Relaxed surfaces of Hf4N5 (I4/m)

Miller indices refer to the conventional cell with roughly a = 7.2 Å, c = 4.4 Å. A slab's termination, or an adsorbate's site, needn't be the most stable one. Unless it was free, the lattice is the bulk crystal's, which may come from another functional.

A (130) slab (20 Hf and 25 N atoms), relaxed in r2SCAN:
45
Lattice="4.4141 0 0 2.207 11.3096 0 0 0 24.3218" pbc="T T F"
N 4.414 2.249 7.387
N 4.414 6.584 7.614
Hf 2.207 7.013 7.589
N 2.207 0.142 7.738
N 2.207 4.444 7.663
Hf 2.207 11.147 7.685
Hf 2.207 2.235 7.795
Hf 4.414 4.466 7.756
N 2.207 9.043 7.765
N 2.207 6.795 9.65
N 2.207 11.165 9.742
N 4.414 4.642 9.845
N 2.207 2.273 9.877
Hf 2.207 4.534 9.902
Hf 4.414 6.871 9.936
Hf 2.207 8.997 9.913
Hf 4.414 11.225 9.868
N 4.414 9.053 10.086
Hf 2.207 2.227 11.949
N 2.207 0.048 12.021
Hf 4.414 4.639 12.05
N 2.207 4.378 12.108
N 4.414 6.786 12.161
N 2.207 9.194 12.214
N 4.414 2.214 12.3
Hf 4.414 8.932 12.272
Hf 4.414 0.035 12.372
N 4.414 4.519 14.235
Hf 2.207 4.575 14.409
Hf 4.414 6.7 14.386
Hf 2.207 9.038 14.42
N 2.207 11.298 14.445
Hf 4.414 2.346 14.454
N 4.414 8.929 14.477
N 2.207 2.406 14.58
N 2.207 6.777 14.672
Hf 4.414 0.027 16.527
N 4.414 2.12 16.583
Hf 2.207 2.425 16.637
N 2.207 4.529 16.556
Hf 4.414 9.106 16.566
Hf 2.207 6.558 16.733
N 4.414 6.988 16.708
N 2.207 9.128 16.659
N 2.207 0.013 16.935

A (130) slab with Hf2N beyond the crystal's formula (38 Hf and 46 N atoms), relaxed in r2SCAN:
84
Lattice="4.4141 0 0 0 22.6192 0 0 0 24.3218" pbc="T T F"
N 0 2.324 7.445
N 2.207 13.562 7.469
N 2.207 0.184 7.56
Hf 0 0.301 7.605
N 2.207 4.542 7.641
Hf 2.207 6.974 7.616
N 0 15.635 7.615
N 0 6.641 7.662
Hf 2.207 11.035 7.701
N 0 11.396 7.723
Hf 2.207 15.554 7.689
Hf 2.207 2.347 7.84
Hf 0 4.527 7.78
N 2.207 9.015 7.786
Hf 0 13.471 7.848
N 0 22.361 9.571
N 2.207 6.788 9.682
N 2.207 11.131 9.749
N 2.207 15.985 9.712
Hf 0 16.031 9.812
N 0 18.172 9.78
Hf 2.207 22.484 9.776
N 2.207 2.261 9.869
N 0 4.639 9.852
Hf 2.207 4.564 9.924
Hf 0 6.873 9.946
Hf 0 11.159 9.878
N 0 13.523 9.87
Hf 2.207 8.97 9.966
N 2.207 20.35 10.01
N 0 9.035 10.095
Hf 2.207 18.208 10.121
Hf 0 20.251 10.183
Hf 2.207 2.206 11.94
Hf 0 13.527 11.867
N 2.207 0.028 11.983
Hf 0 4.645 12.038
N 0 11.375 12.027
N 0 15.71 12.043
Hf 2.207 15.89 12.012
N 2.207 4.38 12.106
N 0 6.786 12.161
N 2.207 9.192 12.216
N 2.207 18.095 12.161
N 0 2.197 12.295
Hf 0 8.927 12.284
N 2.207 13.544 12.339
Hf 2.207 20.301 12.31
N 0 20.48 12.279
Hf 2.207 11.365 12.382
Hf 0 0.044 12.454
Hf 0 15.94 14.139
N 0 4.537 14.227
Hf 2.207 17.983 14.201
N 2.207 15.841 14.311
Hf 0 2.413 14.444
Hf 2.207 4.602 14.356
Hf 0 6.699 14.376
Hf 2.207 9.007 14.398
N 0 0.048 14.452
N 0 8.933 14.47
N 2.207 11.31 14.452
Hf 2.207 13.706 14.546
N 0 18.018 14.542
Hf 0 20.159 14.509
N 2.207 2.441 14.573
N 2.207 6.783 14.64
N 2.207 20.206 14.61
N 0 13.83 14.75
Hf 0 0.101 16.474
N 2.207 4.556 16.536
Hf 0 9.045 16.542
Hf 2.207 11.225 16.482
N 0 2.175 16.599
Hf 2.207 2.536 16.621
Hf 2.207 20.637 16.632
Hf 2.207 6.597 16.706
N 0 6.93 16.66
N 2.207 9.029 16.681
Hf 0 13.271 16.717
N 0 20.556 16.707
N 2.207 13.388 16.761
N 2.207 0.009 16.853
N 0 11.248 16.876

A (130) slab with Hf4N4 beyond the crystal's formula (44 Hf and 54 N atoms), relaxed in r2SCAN:
98
Lattice="4.4141 0 0 0 22.6192 0 0 0 28.7029" pbc="T T F"
N 0 6.424 7.43
Hf 2.207 6.559 7.406
N 2.207 4.517 7.528
Hf 0 4.437 7.665
N 2.207 6.975 9.357
N 0 18.058 9.647
N 0 4.571 9.708
Hf 2.207 0.054 9.828
Hf 2.207 4.087 9.756
Hf 0 6.882 9.796
N 0 9.042 9.777
N 2.207 11.246 9.824
Hf 0 11.664 9.806
N 0 22.34 9.831
N 2.207 2.114 9.922
Hf 2.207 9.199 9.901
N 2.207 20.259 9.92
N 0 13.643 10.035
Hf 0 15.725 9.985
N 2.207 15.983 10.041
Hf 0 20.246 10.028
Hf 2.207 18.056 10.074
Hf 0 4.486 11.909
N 0 6.788 11.908
N 0 11.369 11.856
N 2.207 22.58 11.885
N 2.207 4.341 11.973
Hf 0 9.05 12.031
N 2.207 9.22 11.983
Hf 2.207 2.173 12.114
N 0 15.73 12.05
N 0 20.438 12.114
Hf 0 0.043 12.193
N 0 2.223 12.204
Hf 2.207 11.448 12.176
Hf 0 13.569 12.205
Hf 2.207 15.83 12.179
N 2.207 18.095 12.162
Hf 2.207 20.277 12.193
N 2.207 13.614 12.352
Hf 0 6.723 14.029
N 0 4.536 14.123
N 0 8.893 14.235
Hf 2.207 9.117 14.177
N 2.207 2.392 14.333
Hf 2.207 4.567 14.308
N 2.207 15.87 14.349
Hf 0 20.384 14.31
N 0 0 14.351
Hf 0 2.235 14.393
N 2.207 6.75 14.354
N 2.207 11.31 14.351
Hf 2.207 18.052 14.395
N 2.207 20.227 14.37
Hf 2.207 13.503 14.526
N 0 13.726 14.468
N 0 18.083 14.58
Hf 0 15.897 14.674
N 2.207 9.005 16.351
Hf 2.207 2.342 16.51
N 2.207 4.524 16.541
Hf 2.207 6.789 16.524
Hf 0 9.05 16.498
Hf 2.207 11.171 16.527
N 0 20.396 16.499
Hf 0 22.576 16.51
N 0 2.181 16.589
Hf 2.207 20.446 16.589
N 0 6.889 16.653
N 2.207 13.399 16.72
Hf 0 13.569 16.672
N 2.207 18.278 16.729
N 2.207 0.04 16.818
N 0 11.25 16.847
N 0 15.831 16.795
Hf 0 18.133 16.794
Hf 2.207 4.564 18.629
Hf 0 2.373 18.675
N 2.207 6.636 18.661
Hf 0 6.894 18.718
N 0 8.976 18.668
N 2.207 2.36 18.783
Hf 2.207 13.42 18.802
N 2.207 20.505 18.781
N 0 0.28 18.872
Hf 0 10.955 18.897
N 2.207 11.373 18.879
N 0 13.577 18.926
Hf 0 15.737 18.907
Hf 2.207 18.533 18.946
Hf 2.207 22.566 18.875
N 0 18.048 18.994
N 0 4.561 19.056
N 2.207 15.644 19.346
Hf 0 18.182 21.037
N 2.207 18.102 21.175
Hf 2.207 16.06 21.297
N 0 16.196 21.273
